Relaxed crystal structures

Mg2TaO3(BO3) (Cmcm), relaxed in r2SCAN:
{"group": "Cmcm", "cell": {"a": 3.035, "b": 16.767, "c": 8.169}, "sites": [["Mg", "8f", 0, 0.8192, 0.0726], ["Ta", "4c", 0, 0.4584, 0.25], ["B", "4c", 0, 0.6555, 0.25], ["O", "4c", 0, 0.3344, 0.25], ["O", "4c", 0, 0.5729, 0.25], ["O", "8f", 0, 0.6952, 0.1015], ["O", "8f", 0, 0.9414, 0.0963]]}

TlTaB2O6 (Pna21), relaxed in r2SCAN:
{"group": "Pna2_1", "cell": {"a": 7.682, "b": 7.453, "c": 9.526}, "sites": [["Tl", "4a", 0.0057, 0.2377, 0], ["Ta", "4a", 0.1757, 0.7419, 0.1131], ["B", "4a", 0.2152, 0.0794, 0.3258], ["B", "4a", 0.238, 0.9083, 0.8235], ["O", "4a", 0.0619, 0.3007, 0.6126], ["O", "4a", 0.1537, 0.9393, 0.2492], ["O", "4a", 0.1609, 0.9136, 0.9513], ["O", "4a", 0.2161, 0.2468, 0.2595], ["O", "4a", 0.2264, 0.5613, 0.2539], ["O", "4a", 0.2313, 0.5595, 0.9606]]}

Tl3Ta3O6(BO3)2 (P-62m), relaxed in r2SCAN:
{"group": "P-62m", "cell": {"a": 8.869, "c": 3.936}, "sites": [["Tl", "3g", 0.598, 0, 0.5], ["Ta", "3f", 0.2462, 0, 0], ["B", "2c", "1/3", "2/3", 0], ["O", "3f", 0.825, 0, 0], ["O", "3g", 0.2606, 0, 0.5], ["O", "6j", 0.5009, 0.1922, 0]]}

Cd2TaO3(BO3) (Cmcm), relaxed in r2SCAN:
{"group": "Cmcm", "cell": {"a": 3.124, "b": 17.532, "c": 8.997}, "sites": [["Cd", "8f", 0, 0.8277, 0.0661], ["Ta", "4c", 0, 0.4699, 0.25], ["B", "4c", 0, 0.6587, 0.25], ["O", "4c", 0, 0.3513, 0.25], ["O", "4c", 0, 0.5798, 0.25], ["O", "8f", 0, 0.6968, 0.1154], ["O", "8f", 0, 0.9575, 0.1124]]}

CaTaBO5 (C2/c), relaxed in r2SCAN:
{"group": "A2/a", "cell": {"a": 7.172, "b": 8.407, "c": 6.433, "beta": 114.37}, "sites": [["Ca", "4e", 0.25, 0.1572, 0], ["Ta", "4b", 0.5, 0, 0.5], ["B", "4e", 0.75, 0.1833, 0], ["O", "4e", 0.75, 0.0819, 0.5], ["O", "8f", 0.8969, 0.0754, 0.1786], ["O", "8f", 0.368, 0.2146, 0.4042]]}
